Relaxed point defects in SnO2 (P42/mnm)

Each is one defect in a periodic cell, named by the atoms that it adds and removes. Nearby atoms may have rearranged, and its site needn't be the most stable one. Unless it was free, the lattice is the bulk crystal's, which may come from another functional.

Sb in place of one Sn atom (O96SbSn47, charge +1), relaxed in r2SCAN:
144
Lattice="-9.52 -9.52 0 9.52 -9.52 0 0 -9.52 9.6024" pbc="T T T"
O -1.449 -15.742 0
Sn 0.002 -14.275 0
O -3.306 -12.826 0
O 1.459 -12.828 0
O -6.221 -10.97 0
O -1.456 -10.976 0
O 3.309 -10.979 0
Sn -4.755 -9.518 0
Sn 0 -9.52 0
Sn 4.755 -9.522 0
O -8.111 -8.109 0
O -3.309 -8.061 0
O 1.456 -8.064 0
O 6.22 -8.07 0
O -6.234 -6.235 0
O -1.459 -6.212 0
O 3.306 -6.214 0
Sn -4.76 -4.76 0
Sn -0.002 -4.765 0
Sn 4.76 -4.76 0
O -3.286 -3.286 0
O 1.449 -3.299 0
O -1.41 -1.411 0
Sb 0 0 -0.001
O -0.905 -18.136 1.535
O -8.615 -10.424 1.535
Sn 2.381 -16.659 1.61
Sn -2.393 -16.647 1.594
O -3.837 -15.202 1.6
O 0.923 -15.219 1.595
O -5.683 -13.358 1.601
O -0.926 -13.361 1.602
O 3.838 -13.358 1.597
Sn -7.127 -11.913 1.594
Sn -2.381 -11.901 1.599
Sn 2.38 -11.9 1.6
Sn 7.139 -11.902 1.61
O -3.841 -10.445 1.602
O 0.925 -10.445 1.601
O 5.7 -10.442 1.595
O -5.7 -8.598 1.595
O -0.925 -8.595 1.601
O 3.841 -8.595 1.602
Sn -2.38 -7.141 1.6
Sn 2.381 -7.139 1.599
O -3.838 -5.682 1.597
O 0.926 -5.679 1.602
O -0.923 -3.821 1.595
O -1.446 -20.487 3.193
Sn 0 -19.04 3.21
O -3.282 -17.6 3.188
O 1.446 -17.593 3.194
O -1.44 -15.758 3.188
O -6.214 -15.735 3.199
O 3.302 -15.738 3.205
Sn -4.76 -14.28 3.203
Sn 0.004 -14.283 3.2
Sn 4.76 -14.28 3.201
O -8.08 -12.802 3.188
O -3.306 -12.825 3.199
O 1.457 -12.827 3.202
O 6.218 -12.822 3.205
O -6.238 -10.96 3.188
O -1.454 -10.975 3.2
O 3.307 -10.978 3.202
Sn -4.762 -9.516 3.2
Sn 0 -9.52 3.198
Sn 4.762 -9.524 3.2
O -3.307 -8.062 3.202
O 1.454 -8.065 3.2
O -1.457 -6.213 3.202
Sn -0.004 -4.758 3.2
Sn -2.379 -21.419 4.806
O 0.925 -19.965 4.795
O -0.925 -18.115 4.795
O 3.835 -18.115 4.803
Sn -2.38 -16.66 4.8
Sn 2.379 -16.661 4.806
O -3.834 -15.206 4.799
O 0.925 -15.205 4.803
O 5.686 -15.206 4.803
O -5.686 -13.354 4.799
O -0.925 -13.356 4.799
O 3.834 -13.354 4.803
O 8.595 -13.356 4.803
Sn -7.14 -11.9 4.8
Sn -2.379 -11.899 4.796
Sn 2.38 -11.9 4.803
O -3.835 -10.445 4.799
O 0.925 -10.445 4.808
O 5.685 -10.445 4.803
O -0.925 -8.596 4.808
O 3.835 -8.595 4.799
Sn -2.38 -7.14 4.803
Sn 2.379 -7.141 4.796
O 0.925 -5.685 4.799
Sn 0.004 -23.802 6.403
O 1.457 -22.347 6.401
O -1.454 -20.495 6.402
O 3.307 -20.498 6.401
Sn -4.762 -19.037 6.403
Sn 0 -19.04 6.404
Sn 4.762 -19.044 6.403
O -3.307 -17.583 6.401
O 1.454 -17.585 6.402
O 6.237 -17.6 6.414
O 8.08 -15.758 6.414
O -6.218 -15.738 6.398
O -1.457 -15.733 6.401
O 3.305 -15.735 6.403
Sn -4.76 -14.28 6.401
Sn -0.004 -14.278 6.402
Sn 4.76 -14.28 6.399
O -3.303 -12.822 6.398
O 1.44 -12.802 6.414
O 6.214 -12.825 6.403
O -1.446 -10.967 6.409
O 3.283 -10.96 6.414
Sn 0 -9.52 6.393
O 1.446 -8.073 6.409
O 0.923 -24.739 8.008
O -0.926 -22.881 8.001
O 3.837 -22.878 8.005
Sn -2.381 -21.421 8.003
Sn 2.38 -21.42 8.002
O -3.841 -19.965 8.001
O 0.925 -19.965 8.001
O 5.7 -19.962 8.008
O -5.7 -18.118 8.008
O -0.925 -18.115 8.002
O 3.841 -18.115 8.001
Sn -7.139 -16.659 7.992
Sn -2.38 -16.66 8.002
Sn 2.381 -16.659 8.003
Sn 7.127 -16.647 8.009
O -3.838 -15.202 8.005
O 0.926 -15.199 8.001
O 5.682 -15.202 8.002
O 3.837 -13.358 8.002
O -0.923 -13.341 8.008
Sn -2.381 -11.901 7.992
Sn 2.393 -11.913 8.009
O 8.614 -18.136 8.068
O 0.905 -10.424 8.068

Sb in place of one Sn atom (O48SbSn23, charge +1), relaxed in HSE06:
72
Lattice="9.52 0 0 0 9.52 0 0 0 9.6024" pbc="T T T"
Sb 0 0 0
O 8.62 0.899 1.53
O 0.902 8.621 1.53
O 3.83 0.92 1.595
Sn 2.381 2.38 1.608
Sn 7.128 2.393 1.593
O 0.922 3.83 1.595
O 5.679 3.843 1.596
O 3.843 5.677 1.595
O 8.6 5.69 1.595
Sn 2.394 7.128 1.593
Sn 7.141 7.14 1.607
O 5.692 8.6 1.595
Sn 0.001 0 3.205
Sn 4.761 0 3.198
O 1.448 1.449 3.193
O 6.239 1.445 3.189
O 3.302 3.3 3.201
O 8.077 3.281 3.189
Sn 0.001 4.76 3.198
Sn 4.761 4.76 3.203
O 1.445 6.239 3.189
O 6.22 6.22 3.201
O 3.283 8.075 3.189
O 8.073 8.071 3.194
O 3.841 0.926 4.799
O 8.599 0.921 4.799
Sn 2.38 2.379 4.8
Sn 7.141 2.379 4.8
O 0.927 3.841 4.8
O 5.687 3.835 4.8
O 3.835 5.685 4.799
O 8.594 5.679 4.8
Sn 2.381 7.14 4.8
Sn 7.142 7.141 4.8
O 0.923 8.599 4.799
O 5.681 8.594 4.8
Sn 0.001 0 6.393
Sn 4.761 0 6.401
O 1.449 1.448 6.406
O 6.239 1.444 6.411
O 3.302 3.3 6.398
O 8.077 3.281 6.411
Sn 0.001 4.76 6.402
Sn 4.761 4.76 6.396
O 1.444 6.239 6.411
O 6.22 6.22 6.398
O 3.283 8.076 6.411
O 8.073 8.071 6.406
O 3.83 0.919 8.004
Sn 2.382 2.381 7.991
Sn 7.128 2.392 8.007
O 0.922 3.83 8.004
O 5.679 3.843 8.004
O 3.843 5.677 8.003
O 8.6 5.69 8.004
Sn 2.393 7.127 8.007
Sn 7.14 7.139 7.991
O 5.692 8.6 8.004
O 8.621 0.898 8.07
O 0.901 8.622 8.07
Sn 4.761 0 9.601
O 1.408 1.409 9.6
O 6.22 1.458 9.601
O 3.284 3.283 9.601
O 8.065 3.299 9.601
Sn 0.001 4.76 9.601
Sn 4.761 4.76 9.601
O 1.458 6.22 9.601
O 6.237 6.237 9.601
O 3.302 8.062 9.601
O 8.114 8.111 9.6

Sb in place of one Sn atom (O48SbSn23, atomic moments summing to 0.9 μB), loosely relaxed in HSE06:
72
Lattice="9.52 0 0 0 9.52 0 0 0 9.6024" pbc="T T T"
Sb 0 0 0
O 8.615 0.905 1.544
O 0.907 8.615 1.54
O 3.831 0.922 1.597
Sn 2.383 2.382 1.606
Sn 7.13 2.39 1.594
O 0.924 3.831 1.595
O 5.681 3.841 1.597
O 3.841 5.679 1.599
O 8.598 5.689 1.597
Sn 2.392 7.129 1.595
Sn 7.139 7.138 1.605
O 5.691 8.598 1.595
Sn 0.001 0 3.205
Sn 4.761 0 3.198
O 6.233 1.446 3.192
O 1.451 1.451 3.194
O 3.305 3.303 3.201
O 8.076 3.287 3.192
Sn 0.001 4.76 3.199
Sn 4.761 4.76 3.203
O 1.446 6.233 3.192
O 6.218 6.217 3.201
O 3.288 8.075 3.192
O 8.071 8.069 3.194
O 3.84 0.928 4.801
O 8.597 0.923 4.8
Sn 2.38 2.379 4.8
Sn 7.141 2.379 4.8
O 0.929 3.84 4.799
O 5.688 3.834 4.799
O 3.834 5.686 4.801
O 8.592 5.68 4.801
Sn 2.38 7.141 4.8
Sn 7.143 7.142 4.8
O 0.925 8.597 4.798
O 5.681 8.592 4.799
Sn 0.001 0 6.392
Sn 4.761 0 6.401
O 6.234 1.445 6.408
O 1.451 1.451 6.405
O 3.305 3.303 6.398
O 8.076 3.286 6.408
Sn 0.001 4.76 6.401
Sn 4.761 4.76 6.396
O 1.446 6.233 6.408
O 6.217 6.217 6.398
O 3.289 8.074 6.408
O 8.071 8.069 6.405
O 3.831 0.922 8.004
Sn 2.384 2.382 7.993
Sn 7.13 2.391 8.005
O 0.924 3.831 8.002
O 5.681 3.841 8
O 3.841 5.68 8.002
O 8.598 5.689 8.004
Sn 2.391 7.129 8.005
Sn 7.139 7.138 7.994
O 5.691 8.598 8.002
O 8.616 0.904 8.059
O 0.906 8.616 8.056
Sn 4.761 0 9.601
O 1.416 1.416 9.6
O 6.218 1.457 9.601
O 3.292 3.291 9.601
O 8.065 3.302 9.601
Sn 0.001 4.76 9.601
Sn 4.761 4.76 9.601
O 1.457 6.218 9.6
O 6.229 6.229 9.601
O 3.304 8.063 9.6
O 8.106 8.103 9.6

F in place of one O atom (FO95Sn48, charge +1), relaxed in r2SCAN:
144
Lattice="-9.52 -9.52 0 9.52 -9.52 0 0 -9.52 9.6024" pbc="T T T"
F 1.442 -17.593 0.001
O -1.446 -15.735 0
Sn -4.757 -14.277 0
Sn -0.002 -14.275 0
O -3.301 -12.821 0
O 1.462 -12.84 0
O -6.212 -10.969 0
O -1.456 -10.976 0
O 3.307 -10.988 0
Sn -4.755 -9.522 0
Sn 0.001 -9.52 0
Sn 4.757 -9.526 0
O -3.321 -8.058 0
O 1.455 -8.065 0
O 6.229 -8.078 0
O -6.247 -6.249 0
O -1.467 -6.213 0
O 3.309 -6.211 0
Sn -4.764 -4.764 0
Sn -0.005 -4.763 0
O -3.322 -3.322 0
O 1.441 -3.291 0
O -1.506 -1.507 0
Sn -0.101 -0.101 0
O -0.894 -18.101 1.572
Sn -2.381 -16.655 1.597
O -3.83 -15.201 1.597
O 0.933 -15.24 1.589
O -5.681 -13.351 1.598
O -0.916 -13.362 1.603
O 3.821 -13.381 1.605
Sn -7.134 -11.901 1.597
Sn -2.379 -11.899 1.599
Sn 2.377 -11.903 1.602
Sn 7.112 -11.928 1.613
O 5.682 -10.455 1.599
O -8.578 -10.412 1.571
O -3.841 -10.436 1.603
O 0.923 -10.449 1.6
O -5.721 -8.589 1.589
O -0.929 -8.597 1.6
O 3.837 -8.597 1.598
Sn -2.383 -7.143 1.602
Sn 2.383 -7.137 1.59
O -3.86 -5.699 1.605
O 0.923 -5.683 1.598
O -0.936 -3.839 1.599
Sn 2.452 -16.588 1.685
O -1.45 -20.491 3.185
Sn 0.007 -19.033 3.196
O -3.294 -17.593 3.193
O 1.469 -17.57 3.195
O -6.212 -15.733 3.187
O -1.444 -15.746 3.196
Sn -4.755 -14.275 3.195
Sn 0 -14.286 3.205
Sn 4.777 -14.263 3.219
O -8.074 -12.814 3.193
O -3.298 -12.818 3.2
O 1.457 -12.836 3.202
O 6.218 -12.822 3.219
O -6.225 -10.965 3.196
O -1.451 -10.971 3.194
O 3.306 -10.982 3.201
Sn -4.766 -9.521 3.205
Sn 0 -9.52 3.198
Sn 4.761 -9.524 3.198
O -3.316 -8.063 3.202
O 1.453 -8.067 3.185
O -1.461 -6.215 3.201
Sn -0.003 -4.759 3.197
O 3.329 -15.712 3.266
O -0.923 -22.873 4.801
Sn -2.365 -21.406 4.807
O -3.833 -19.963 4.801
O 0.928 -19.957 4.795
O -0.917 -18.112 4.796
O 3.831 -18.116 4.806
Sn -2.381 -16.663 4.799
Sn 2.375 -16.666 4.836
O -3.824 -15.199 4.79
O 0.925 -15.209 4.806
O 5.695 -15.199 4.812
O -0.923 -13.353 4.802
O -5.679 -13.345 4.79
O 3.841 -13.345 4.812
Sn -7.142 -11.901 4.799
Sn -2.365 -11.886 4.795
Sn 2.378 -11.901 4.804
O -3.833 -10.443 4.802
O 0.928 -10.437 4.807
O -0.917 -8.592 4.807
O 3.831 -8.596 4.796
Sn -2.381 -7.143 4.804
Sn 2.375 -7.146 4.766
O 0.925 -5.689 4.796
O -6.191 -15.712 6.336
Sn 0 -23.806 6.397
O 1.457 -22.356 6.401
O -1.451 -20.491 6.408
O 3.306 -20.502 6.402
Sn -4.766 -19.041 6.397
Sn 0 -19.04 6.404
Sn 4.761 -19.044 6.405
O -3.317 -17.583 6.401
O 1.453 -17.587 6.418
O 6.226 -17.593 6.41
O -1.461 -15.735 6.402
O 3.308 -15.733 6.415
O 8.076 -15.746 6.406
Sn -4.743 -14.263 6.384
Sn -0.003 -14.279 6.405
Sn 4.765 -14.275 6.408
O -3.302 -12.822 6.384
O 1.446 -12.814 6.41
O 6.222 -12.818 6.403
O -1.45 -10.971 6.418
O 3.295 -10.965 6.406
Sn 0.007 -9.513 6.407
O 1.469 -8.049 6.408
Sn -7.067 -16.587 7.917
O 0.933 -24.759 8.013
O -0.916 -22.882 7.999
O 3.821 -22.901 7.998
Sn -2.379 -21.419 8.003
Sn 2.377 -21.423 8.001
O -3.841 -19.956 7.999
O 0.923 -19.969 8.003
O 5.682 -19.976 8.003
O -5.721 -18.109 8.014
O -0.929 -18.118 8.003
O 3.837 -18.117 8.004
O 8.625 -18.101 8.031
Sn -2.383 -16.663 8.001
Sn 2.383 -16.657 8.012
Sn 7.139 -16.655 8.006
O -3.86 -15.219 7.998
O 0.923 -15.203 8.004
O 5.69 -15.201 8.005
O -0.936 -13.359 8.003
O 3.839 -13.351 8.005
Sn -2.407 -11.928 7.99
Sn 2.386 -11.901 8.006
O 0.941 -10.412 8.031

F in place of one O atom (FO47Sn24, charge +1), loosely relaxed in HSE06:
72
Lattice="9.52 0 0 0 9.52 0 0 0 9.6024" pbc="T T T"
O 3.805 0.929 1.586
O 8.622 0.929 1.57
Sn 7.138 2.381 1.597
O 0.933 3.806 1.586
O 5.661 3.825 1.598
O 3.824 5.658 1.598
O 8.596 5.67 1.599
Sn 2.383 7.136 1.596
Sn 7.116 7.115 1.612
O 0.935 8.625 1.569
O 5.674 8.597 1.599
Sn 2.46 2.459 1.675
Sn 0.009 0.008 3.193
O 1.472 1.472 3.177
O 6.218 1.451 3.193
O 3.333 3.33 3.25
O 8.069 3.292 3.192
Sn 4.784 4.782 3.211
Sn 9.517 4.756 3.2
O 1.451 6.219 3.193
O 6.226 6.226 3.211
O 3.295 8.066 3.192
O 8.074 8.07 3.181
Sn 4.758 9.515 3.2
O 3.831 0.92 4.799
O 8.615 0.931 4.798
Sn 2.371 2.37 4.798
Sn 7.141 2.376 4.799
O 0.924 3.832 4.799
O 5.708 3.851 4.799
O 3.851 5.705 4.799
O 8.601 5.686 4.799
Sn 2.378 7.14 4.799
Sn 7.165 7.164 4.798
O 0.934 8.615 4.799
O 5.689 8.601 4.799
O 3.334 3.329 6.347
Sn 0.009 0.008 6.404
O 1.472 1.473 6.42
O 6.219 1.451 6.405
O 8.069 3.292 6.405
Sn 4.784 4.782 6.387
Sn 9.517 4.756 6.397
O 1.451 6.219 6.405
O 6.226 6.226 6.386
O 3.295 8.066 6.405
O 8.073 8.07 6.416
Sn 4.758 9.515 6.397
Sn 2.461 2.46 7.922
O 3.805 0.929 8.011
O 8.623 0.929 8.027
Sn 7.138 2.381 8.001
O 0.933 3.806 8.012
O 5.661 3.825 7.999
O 3.824 5.658 7.999
O 8.596 5.67 7.998
Sn 2.382 7.136 8.001
Sn 7.116 7.115 7.986
O 0.934 8.625 8.027
O 5.674 8.597 7.998
F 1.442 1.449 9.601
O 6.217 1.449 9.6
O 3.276 3.271 9.6
O 8.059 3.302 9.6
Sn 4.761 4.76 9.6
Sn 9.514 4.76 9.6
O 1.448 6.219 9.6
O 6.205 6.205 9.6
O 8.012 8.007 9.6
O 3.307 8.055 9.6
Sn 9.414 9.413 9.6
Sn 4.761 9.513 9.6

F in place of one O atom (FO47Sn24, atomic moments summing to 0.9 μB), loosely relaxed in HSE06:
72
Lattice="9.52 0 0 0 9.52 0 0 0 9.6024" pbc="T T T"
F 1.444 1.447 0.001
O 6.219 1.451 -0.001
O 8.062 3.308 -0.001
Sn 4.764 4.762 -0.001
Sn 9.516 4.764 -0.001
O 6.206 6.207 -0.001
O 3.314 8.056 0
Sn 9.42 9.417 -0.001
Sn 4.766 9.514 -0.001
O 3.809 0.93 1.589
O 8.622 0.933 1.575
Sn 7.141 2.384 1.598
O 0.936 3.809 1.586
O 5.667 3.826 1.6
O 3.825 5.662 1.603
O 8.596 5.676 1.603
Sn 2.386 7.139 1.598
Sn 7.12 7.118 1.612
O 0.94 8.624 1.572
O 5.681 8.597 1.601
Sn 2.465 2.463 1.677
Sn 0.013 0.011 3.195
O 1.473 1.473 3.18
O 6.219 1.454 3.195
O 8.073 3.297 3.195
Sn 0 4.759 3.201
Sn 4.787 4.784 3.213
O 1.452 6.22 3.195
O 6.228 6.228 3.213
O 3.302 8.068 3.195
O 8.078 8.073 3.183
Sn 4.761 9.518 3.202
O 3.34 3.333 3.254
O 3.833 0.923 4.802
O 8.615 0.934 4.802
Sn 2.373 2.371 4.801
Sn 7.144 2.378 4.801
O 0.928 3.834 4.799
O 5.714 3.853 4.799
O 3.853 5.709 4.801
O 8.602 5.691 4.801
Sn 2.381 7.142 4.8
Sn 7.169 7.167 4.801
O 0.939 8.615 4.799
O 5.696 8.603 4.799
O 3.339 3.334 6.348
Sn 0.014 0.011 6.406
O 1.473 1.474 6.421
O 6.219 1.454 6.406
O 8.073 3.296 6.406
Sn 0 4.759 6.399
Sn 4.787 4.785 6.388
O 1.453 6.22 6.406
O 6.228 6.228 6.387
O 3.302 8.068 6.406
O 8.079 8.073 6.418
Sn 4.761 9.517 6.399
Sn 2.464 2.462 7.924
O 3.808 0.929 8.015
O 8.624 0.935 8.029
Sn 7.142 2.384 8.003
O 0.935 3.809 8.012
O 5.668 3.828 7.998
O 3.826 5.662 8
O 8.596 5.676 8
Sn 2.386 7.139 8.003
Sn 7.119 7.117 7.988
O 0.94 8.624 8.027
O 5.681 8.597 7.998
O 3.283 3.279 9.601
O 1.45 6.22 9.601
O 8.017 8.011 9.601

Cl in place of one O atom (ClO47Sn24, charge +1), loosely relaxed in r2SCAN:
72
Lattice="9.52 0 0 0 9.52 0 0 0 9.6024" pbc="T T T"
O 8.53 0.845 1.58
O 3.865 0.979 1.606
Sn 7.137 2.37 1.599
O 5.667 3.823 1.614
O 0.995 3.882 1.612
O 3.825 5.659 1.613
O 8.578 5.661 1.599
Sn 2.377 7.132 1.6
Sn 7.08 7.078 1.634
O 0.866 8.54 1.581
O 5.665 8.579 1.6
Sn 2.558 2.552 1.728
Sn 0.009 0.008 3.184
Sn 4.768 0.003 3.204
O 1.477 1.48 3.151
O 6.219 1.46 3.211
O 8.099 3.281 3.179
Sn 0.005 4.769 3.204
Sn 4.798 4.794 3.227
O 1.459 6.224 3.212
O 6.223 6.224 3.239
O 3.287 8.093 3.181
O 8.068 8.061 3.176
O 3.362 3.354 3.335
O 3.818 0.913 4.799
O 8.626 0.931 4.798
Sn 2.324 2.324 4.799
Sn 7.167 2.384 4.798
O 0.918 3.821 4.799
O 5.751 3.872 4.799
O 3.871 5.745 4.799
O 8.593 5.685 4.799
Sn 2.387 7.165 4.799
Sn 7.186 7.185 4.799
O 0.937 8.629 4.798
O 5.689 8.595 4.799
O 3.362 3.354 6.262
Sn 0.009 0.008 6.412
Sn 4.769 0.003 6.394
O 1.476 1.48 6.447
O 6.219 1.46 6.386
O 8.1 3.279 6.418
Sn 0.005 4.769 6.394
Sn 4.798 4.794 6.37
O 1.458 6.225 6.386
O 6.222 6.224 6.359
O 3.288 8.092 6.417
O 8.068 8.061 6.421
Sn 2.559 2.552 7.868
O 8.529 0.844 8.017
O 3.865 0.979 7.991
Sn 7.137 2.369 7.999
O 5.666 3.822 7.983
O 0.996 3.882 7.985
O 3.824 5.658 7.984
O 8.578 5.661 7.999
Sn 2.377 7.132 7.998
Sn 7.08 7.078 7.963
O 0.866 8.54 8.016
O 5.666 8.58 7.998
Sn 4.759 0.002 9.6
Cl 1.345 1.458 9.599
O 6.213 1.452 9.6
O 3.339 3.326 9.6
O 8.089 3.284 9.6
Sn 0.008 4.759 9.6
Sn 4.777 4.77 9.599
O 1.45 6.22 9.6
O 6.183 6.185 9.6
O 7.924 7.914 9.6
O 3.291 8.081 9.6
Sn 9.288 9.269 9.6

Cl in place of one O atom (ClO47Sn24, charge +1), relaxed in HSE06:
72
Lattice="9.52 0 0 0 9.52 0 0 0 9.6024" pbc="T T T"
O 8.531 0.839 1.58
O 3.866 0.981 1.606
Sn 7.139 2.371 1.601
O 5.669 3.827 1.613
O 0.997 3.884 1.612
O 3.829 5.661 1.612
O 8.58 5.656 1.598
Sn 2.378 7.134 1.602
Sn 7.076 7.074 1.634
O 0.859 8.541 1.58
O 5.66 8.581 1.599
Sn 2.564 2.558 1.734
Sn 0.007 0.005 3.185
Sn 4.767 0.003 3.203
O 1.481 1.485 3.154
O 6.221 1.461 3.209
O 8.098 3.277 3.182
Sn 0.005 4.767 3.203
Sn 4.801 4.798 3.226
O 1.46 6.226 3.21
O 6.225 6.226 3.236
O 3.284 8.091 3.184
O 8.064 8.056 3.178
O 3.365 3.356 3.331
O 3.822 0.913 4.799
O 8.626 0.928 4.799
Sn 2.33 2.329 4.799
Sn 7.162 2.383 4.799
O 0.919 3.825 4.799
O 5.751 3.876 4.799
O 3.876 5.743 4.799
O 8.597 5.682 4.799
Sn 2.386 7.16 4.799
Sn 7.183 7.181 4.799
O 0.934 8.63 4.799
O 5.688 8.599 4.799
O 3.365 3.356 6.266
Sn 0.007 0.005 6.412
Sn 4.768 0.003 6.394
O 1.481 1.485 6.444
O 6.22 1.462 6.388
O 8.099 3.276 6.415
Sn 0.005 4.767 6.394
Sn 4.802 4.798 6.371
O 1.459 6.227 6.388
O 6.225 6.226 6.362
O 3.285 8.091 6.414
O 8.064 8.056 6.419
Sn 2.565 2.559 7.863
O 8.53 0.839 8.017
O 3.866 0.981 7.991
Sn 7.138 2.371 7.996
O 5.668 3.827 7.985
O 0.998 3.884 7.986
O 3.829 5.661 7.985
O 8.58 5.656 7.999
Sn 2.378 7.134 7.996
Sn 7.076 7.074 7.963
O 0.86 8.542 8.018
O 5.661 8.582 7.999
Sn 4.759 0.004 9.6
Cl 1.342 1.462 9.6
O 6.217 1.456 9.6
O 3.335 3.323 9.6
O 8.093 3.277 9.6
Sn 0.009 4.759 9.6
Sn 4.774 4.768 9.6
O 1.452 6.225 9.6
O 6.181 6.183 9.6
O 7.917 7.907 9.6
O 3.284 8.085 9.6
Sn 9.271 9.252 9.6

Cl in place of one O atom (ClO47Sn24, atomic moments summing to 0.9 μB), loosely relaxed in HSE06:
72
Lattice="9.52 0 0 0 9.52 0 0 0 9.6024" pbc="T T T"
Sn 4.763 0.004 0
Cl 1.296 1.509 0
O 8.097 3.283 0
Sn 0.012 4.763 -0.001
O 6.181 6.188 0.001
O 3.296 8.081 0
O 8.524 0.835 1.585
O 3.863 0.978 1.608
Sn 7.142 2.37 1.602
O 5.673 3.826 1.614
O 1.01 3.898 1.615
O 3.826 5.657 1.615
O 8.578 5.66 1.603
Sn 2.382 7.135 1.603
Sn 7.083 7.08 1.636
O 0.875 8.548 1.582
O 5.671 8.583 1.6
Sn 2.572 2.561 1.735
Sn 0.011 0.009 3.186
Sn 4.771 0.003 3.205
O 1.479 1.489 3.155
O 6.218 1.465 3.213
O 8.105 3.278 3.182
Sn 0.009 4.771 3.205
Sn 4.804 4.798 3.229
O 1.46 6.231 3.214
O 6.225 6.229 3.236
O 3.295 8.09 3.184
O 8.074 8.056 3.182
O 3.375 3.354 3.338
O 3.817 0.909 4.801
O 8.628 0.933 4.801
Sn 2.329 2.329 4.801
Sn 7.167 2.386 4.8
O 0.923 3.826 4.799
O 5.762 3.881 4.799
O 3.877 5.746 4.801
O 8.597 5.684 4.802
Sn 2.391 7.164 4.8
Sn 7.188 7.184 4.8
O 0.946 8.637 4.799
O 5.697 8.602 4.8
O 3.374 3.354 6.265
Sn 0.011 0.009 6.414
Sn 4.77 0.004 6.396
O 1.479 1.488 6.445
O 6.217 1.466 6.389
O 8.106 3.277 6.418
Sn 0.009 4.771 6.396
Sn 4.804 4.798 6.371
O 1.459 6.232 6.387
O 6.225 6.229 6.363
O 3.295 8.089 6.416
O 8.074 8.057 6.42
Sn 2.568 2.558 7.866
O 8.526 0.836 8.018
O 3.86 0.975 7.997
Sn 7.144 2.371 7.999
O 5.677 3.829 7.984
O 1.008 3.897 7.983
O 3.829 5.66 7.988
O 8.577 5.659 8
Sn 2.383 7.136 7.997
Sn 7.08 7.077 7.965
O 0.876 8.549 8.016
O 5.67 8.583 7.998
O 6.214 1.459 9.601
O 3.347 3.322 9.6
Sn 4.78 4.769 9.601
O 1.449 6.232 9.601
O 7.93 7.909 9.6
Sn 9.293 9.259 9.601

Nb in place of one Sn atom (NbO48Sn23, charge +1), loosely relaxed in r2SCAN:
72
Lattice="9.52 0 0 0 9.52 0 0 0 9.6024" pbc="T T T"
Nb 0 0.001 0
O 8.606 0.914 1.544
O 0.915 8.606 1.545
O 3.826 0.92 1.596
Sn 2.395 2.394 1.604
Sn 7.122 2.399 1.596
O 0.921 3.826 1.596
O 5.678 3.844 1.6
O 3.844 5.676 1.601
O 8.6 5.694 1.596
Sn 2.399 7.121 1.595
Sn 7.128 7.127 1.604
O 5.696 8.601 1.596
Sn 0.002 -0.001 3.213
Sn 4.761 0 3.2
O 1.445 1.444 3.182
O 6.228 1.448 3.192
O 3.303 3.301 3.207
O 8.074 3.292 3.191
Sn 0.001 4.76 3.2
Sn 4.761 4.76 3.207
O 1.448 6.228 3.192
O 6.219 6.219 3.207
O 3.294 8.072 3.191
O 8.078 8.076 3.182
O 3.831 0.922 4.8
O 8.594 0.926 4.8
Sn 2.373 2.371 4.799
Sn 7.139 2.382 4.8
O 0.924 3.83 4.8
O 5.688 3.834 4.799
O 3.834 5.686 4.8
O 8.598 5.689 4.8
Sn 2.384 7.137 4.799
Sn 7.149 7.148 4.799
O 0.928 8.594 4.8
O 5.691 8.598 4.8
Sn 0.001 0 6.387
Sn 4.761 0 6.399
O 1.445 1.444 6.417
O 6.227 1.449 6.408
O 3.303 3.301 6.392
O 8.073 3.292 6.408
Sn 0.001 4.76 6.4
Sn 4.761 4.76 6.392
O 1.449 6.228 6.408
O 6.219 6.219 6.392
O 3.294 8.072 6.407
O 8.077 8.075 6.416
O 3.826 0.919 8.004
Sn 2.395 2.394 7.995
Sn 7.122 2.399 8.004
O 0.921 3.825 8.003
O 5.677 3.844 7.999
O 3.844 5.676 7.998
O 8.6 5.693 8.004
Sn 2.399 7.122 8.004
Sn 7.128 7.127 7.996
O 5.696 8.6 8.003
O 8.606 0.914 8.053
O 0.916 8.606 8.055
Sn 4.761 0 9.601
O 1.434 1.435 9.601
O 6.213 1.461 9.601
O 3.302 3.3 9.601
O 8.062 3.306 9.601
Sn 0.001 4.76 9.6
Sn 4.76 4.761 9.601
O 1.461 6.212 9.601
O 6.22 6.22 9.601
O 3.309 8.059 9.601
O 8.087 8.085 9.601

Nb in place of one Sn atom (NbO48Sn23, atomic moments summing to 0.9 μB), relaxed in r2SCAN:
72
Lattice="9.52 0 0 0 9.52 0 0 0 9.6024" pbc="T T T"
O 1.457 6.215 -0.001
O 3.83 0.921 1.597
O 8.6 0.92 1.613
Sn 2.387 2.386 1.603
Sn 7.144 2.377 1.598
O 0.922 3.83 1.597
O 5.686 3.835 1.597
O 3.836 5.684 1.597
O 8.6 5.69 1.597
Sn 2.378 7.143 1.599
Sn 7.135 7.134 1.603
O 0.922 8.599 1.613
O 5.692 8.599 1.597
Sn 0.002 -0.001 3.213
Sn 4.761 0 3.202
O 1.462 1.461 3.198
O 6.212 1.458 3.199
O 3.309 3.308 3.2
O 8.064 3.309 3.199
Sn 0.001 4.76 3.201
Sn 4.761 4.76 3.201
O 1.459 6.212 3.199
O 6.213 6.213 3.2
O 3.31 8.062 3.199
O 8.06 8.059 3.198
O 3.837 0.926 4.8
O 8.591 0.929 4.8
Sn 2.384 2.383 4.799
Sn 7.138 2.384 4.8
O 0.928 3.836 4.8
O 5.685 3.836 4.799
O 3.836 5.684 4.8
O 8.594 5.683 4.8
Sn 2.385 7.137 4.799
Sn 7.138 7.137 4.799
O 0.93 8.591 4.8
O 5.685 8.594 4.8
Sn 0 0.001 6.387
Sn 4.761 0 6.398
O 1.462 1.461 6.401
O 6.212 1.458 6.4
O 3.309 3.307 6.399
O 8.064 3.309 6.4
Sn 0.001 4.76 6.398
Sn 4.761 4.76 6.399
O 1.458 6.212 6.4
O 6.213 6.212 6.4
O 3.309 8.063 6.4
O 8.06 8.059 6.401
O 3.83 0.92 8.003
O 8.599 0.921 7.986
Sn 2.388 2.386 7.996
Sn 7.144 2.377 8.001
O 0.922 3.829 8.003
O 5.686 3.836 8.002
O 3.836 5.685 8.002
O 8.6 5.69 8.003
Sn 2.378 7.143 8.001
Sn 7.135 7.133 7.996
O 0.921 8.6 7.987
O 5.692 8.599 8.003
Nb 0.001 0 9.601
Sn 4.761 0 9.601
O 1.446 1.445 9.601
O 6.215 1.456 9.6
O 3.304 3.303 9.601
O 8.065 3.306 9.6
Sn 0.001 4.76 9.601
Sn 4.761 4.76 9.601
O 6.218 6.218 9.601
O 3.307 8.064 9.601
O 8.076 8.075 9.601
